Relaxed structures: P-3m1 Ag2F(10-10) on I41/amd HfSiO4(110)

3 cells of Ag2F(10-10) on 2 of HfSiO4(110), with [0001] along [001]; the film is strained by +4.3% and +4.1% in the plane and −4.6% along its normal. The learned potential PET-MAD placed the film on the substrate, for up to three pairs of terminations. DFT then relaxed up to 6 Å on each side of the interface, with the rest of the substrate held and the rest of the film rigid, and the same atoms of each slab alone.

The interface (30 Ag, 15 F, 16 Hf, 64 O and 16 Si atoms), relaxed in r2SCAN+rVV10:
141
Lattice="3.2248 5.0152 0 -7.7998 5.0152 0 0 0 44.8" pbc="T T F"
O -1.344 1.078 7.149
O -0.925 3.926 7.133
O -3.632 6.093 7.149
O -3.213 8.941 7.133
Si -1.143 2.507 7.93
Si -3.43 7.522 7.93
Hf -5.045 5.013 8.191
Hf 0.467 5.013 8.191
O -2.492 2.213 8.882
O 0.192 2.814 8.9
O -4.78 7.228 8.882
O -2.095 7.83 8.9
O -3.614 4.593 9.587
O 1.898 4.593 9.587
O -6.482 5.442 9.576
O -0.97 5.442 9.576
Si -0.001 0.001 10.431
Hf -3.9 2.509 10.399
Hf 1.612 2.509 10.399
Si -2.289 5.016 10.431
O -0.131 1.361 11.288
O -2.152 3.653 11.283
O -2.419 6.377 11.288
O -4.44 8.668 11.283
O -4.907 3.651 11.879
O 0.606 3.651 11.879
O -5.18 6.379 11.876
O 0.333 6.379 11.876
Hf -1.144 2.508 12.741
Si -5.044 5.015 12.741
Si 0.469 5.015 12.741
Hf -3.431 7.523 12.741
O -6.348 4.573 13.599
O -0.835 4.574 13.599
O -3.74 5.457 13.599
O 1.773 5.457 13.599
O 0.308 2.066 14.201
O -2.596 2.949 14.201
O -1.979 7.081 14.201
O -4.883 7.965 14.201
Hf 0 0 15.059
Si -3.9 2.508 15.059
Si 1.612 2.508 15.059
Hf -2.288 5.015 15.059
O -4.039 3.877 15.917
O 1.473 3.877 15.917
O -6.048 6.153 15.917
O -0.536 6.153 15.917
O -1.005 1.138 16.519
O -1.283 3.877 16.519
O -3.292 6.153 16.519
O -3.571 8.893 16.519
Si -1.144 2.508 17.377
Hf -5.044 5.015 17.377
Hf 0.469 5.015 17.377
Si -3.431 7.523 17.377
O -2.448 2.066 18.235
O 0.16 2.949 18.235
O -4.735 7.081 18.235
O -2.127 7.965 18.235
O -3.592 4.574 18.838
O 1.921 4.574 18.838
O -6.496 5.457 18.838
O -0.984 5.457 18.838
Si 0 0 19.696
Hf -3.9 2.508 19.696
Hf 1.612 2.508 19.696
Si -2.288 5.015 19.696
O -0.14 1.367 20.542
O -2.15 3.644 20.556
O -2.426 6.382 20.567
O -4.43 8.668 20.551
O 0.611 3.641 21.152
O -4.896 3.663 21.173
O -5.181 6.394 21.162
O 0.325 6.363 21.154
Hf -1.135 2.461 22.011
Si -5.066 5.033 22.024
Si 0.492 5.001 22.016
Hf -3.436 7.573 22.036
O -6.353 4.598 22.89
O -0.845 4.56 22.857
O 1.787 5.442 22.873
O -3.738 5.47 22.88
O 0.294 2.103 23.455
O -2.579 2.862 23.503
O -4.862 7.951 23.479
O -2.008 7.154 23.562
Hf -2.299 4.985 24.189
Si 1.596 2.539 24.334
Hf 0.007 0.027 24.446
Si -0.65 7.486 24.451
O 1.507 3.919 25.161
O -0.78 6.041 25.248
O -6.062 6.19 25.184
O -3.72 3.868 25.306
F -0.879 1.23 25.819
F -3.708 8.907 25.928
Ag -4.488 6.805 26.643
Ag 0.358 4.577 26.913
Ag -1.896 6.622 27.314
Ag -3.452 4.33 27.619
F -2.966 2.126 27.672
Ag -0.75 2.203 28.001
Ag -6.226 5.338 28.048
Ag 1.562 3.065 29.021
Ag -1.086 4.712 29.217
Ag -3.791 6.424 29.279
F -4.042 8.79 29.441
F 1.303 5.402 29.657
F -1.479 7.08 29.885
Ag -2.487 2.565 30.525
Ag 0.148 0.936 30.558
Ag -5.076 4.26 30.575
Ag -0.013 3.531 31.493
Ag -2.613 5.196 31.536
Ag -5.259 6.885 31.546
F 2.21 4.134 32.206
F -0.39 5.806 32.206
F -2.99 7.478 32.206
Ag -1.358 1.508 33.049
Ag -3.958 3.18 33.049
Ag -6.558 4.852 33.049
Ag 1.162 2.528 33.92
Ag -1.438 4.2 33.92
Ag -4.038 5.872 33.92
F 0.688 4.646 34.899
F -1.912 6.318 34.899
F -4.512 7.989 34.899
Ag -0.216 0.419 35.344
Ag -2.816 2.091 35.344
Ag -5.416 3.763 35.344
Ag -0.492 2.848 36.666
Ag -3.092 4.52 36.666
Ag -5.692 6.192 36.666
Ag 1.265 5.579 37.481
Ag -1.335 7.251 37.481
Ag -3.934 8.923 37.481
F 1.615 3.26 37.677
F -0.985 4.931 37.677
F -3.585 6.603 37.677

The strained slab of P-3m1 Ag2F(10-10) alone (30 Ag and 15 F atoms), relaxed in r2SCAN+rVV10:
45
Lattice="3.2248 5.0152 0 -7.7998 5.0152 0 0 0 24" pbc="T T F"
F -0.309 0.228 6.62
F -2.909 1.898 6.622
F -5.509 3.57 6.62
Ag 0.66 4.588 6.807
Ag -1.942 6.26 6.807
Ag -4.541 7.933 6.807
Ag -0.802 2.319 7.612
Ag -3.403 3.99 7.614
Ag -6.001 5.662 7.612
Ag 1.515 3.062 8.953
Ag -1.085 4.734 8.953
Ag -3.685 6.407 8.953
F 1.229 5.482 9.346
F -1.37 7.153 9.346
F -3.97 8.826 9.345
Ag 0.134 0.925 10.274
Ag -2.465 2.597 10.274
Ag -5.065 4.268 10.274
Ag -0.025 3.523 11.268
Ag -2.625 5.195 11.268
Ag -5.225 6.867 11.268
F 2.214 4.128 11.941
F -0.386 5.8 11.941
F -2.986 7.471 11.941
Ag -1.354 1.502 12.784
Ag -3.954 3.174 12.784
Ag -6.554 4.846 12.784
Ag 1.166 2.522 13.655
Ag -1.434 4.194 13.655
Ag -4.034 5.866 13.655
F 0.692 4.64 14.634
F -1.908 6.311 14.634
F -4.508 7.983 14.634
Ag -0.212 0.413 15.079
Ag -2.812 2.085 15.079
Ag -5.412 3.757 15.079
Ag -0.488 2.842 16.401
Ag -3.088 4.514 16.401
Ag -5.688 6.186 16.401
Ag 1.269 5.573 17.216
Ag -1.331 7.245 17.216
Ag -3.93 8.916 17.216
F 1.619 3.253 17.413
F -0.981 4.925 17.413
F -3.581 6.597 17.413
